Relaxed crystal structures

PdScO2 (R-3m), relaxed in r2SCAN:
{"group": "R-3m", "cell": {"a": 3.148, "c": 18.254}, "sites": [["Sc", "3a", 0, 0, 0], ["Pd", "3b", 0, 0, 0.5], ["O", "6c", 0, 0, 0.3901]]}

CaCoO2 (R-3m), relaxed in r2SCAN:
{"group": "R-3m", "cell": {"a": 3.222, "c": 15.153}, "sites": [["Ca", "3a", 0, 0, 0], ["Co", "3b", 0, 0, 0.5], ["O", "6c", 0, 0, 0.2418]]}

CaFeO2 (R-3m), relaxed in r2SCAN:
{"group": "R-3m", "cell": {"a": 3.24, "c": 15.244}, "sites": [["Ca", "3a", 0, 0, 0], ["Fe", "3b", 0, 0, 0.5], ["O", "6c", 0, 0, 0.2414]]}

BaYbO2 (R-3m), relaxed in LDA:
{"group": "R-3m", "cell": {"a": 3.464, "c": 18.092}, "sites": [["Ba", "3a", 0, 0, 0], ["Yb", "3b", 0, 0, 0.5], ["O", "6c", 0, 0, 0.2335]]}

NaTiO2 (R-3m), relaxed in LDA:
{"group": "R-3m", "cell": {"a": 2.918, "c": 16.165}, "sites": [["Na", "3a", 0, 0, 0], ["Ti", "3b", 0, 0, 0.5], ["O", "6c", 0, 0, 0.2373]]}

RbTiO2 (R-3m), relaxed in LDA:
{"group": "R-3m", "cell": {"a": 3.041, "c": 18.776}, "sites": [["Rb", "3a", 0, 0, 0], ["Ti", "3b", 0, 0, 0.5], ["O", "6c", 0, 0, 0.2237]]}

CdScO2 (R-3m), relaxed in r2SCAN:
{"group": "R-3m", "cell": {"a": 3.189, "c": 19.767}, "sites": [["Sc", "3a", 0, 0, 0], ["Cd", "3b", 0, 0, 0.5], ["O", "6c", 0, 0, 0.3864]]}

NiAlO2 (R-3m), relaxed in LDA:
{"group": "R-3m", "cell": {"a": 2.768, "c": 16.711}, "sites": [["Al", "3a", 0, 0, 0], ["Ni", "3b", 0, 0, 0.5], ["O", "6c", 0, 0, 0.3913]]}

CuRuO2 (R-3m), relaxed in LDA:
{"group": "R-3m", "cell": {"a": 2.806, "c": 18.275}, "sites": [["Ru", "3a", 0, 0, 0], ["Cu", "3b", 0, 0, 0.5], ["O", "6c", 0, 0, 0.4005]]}
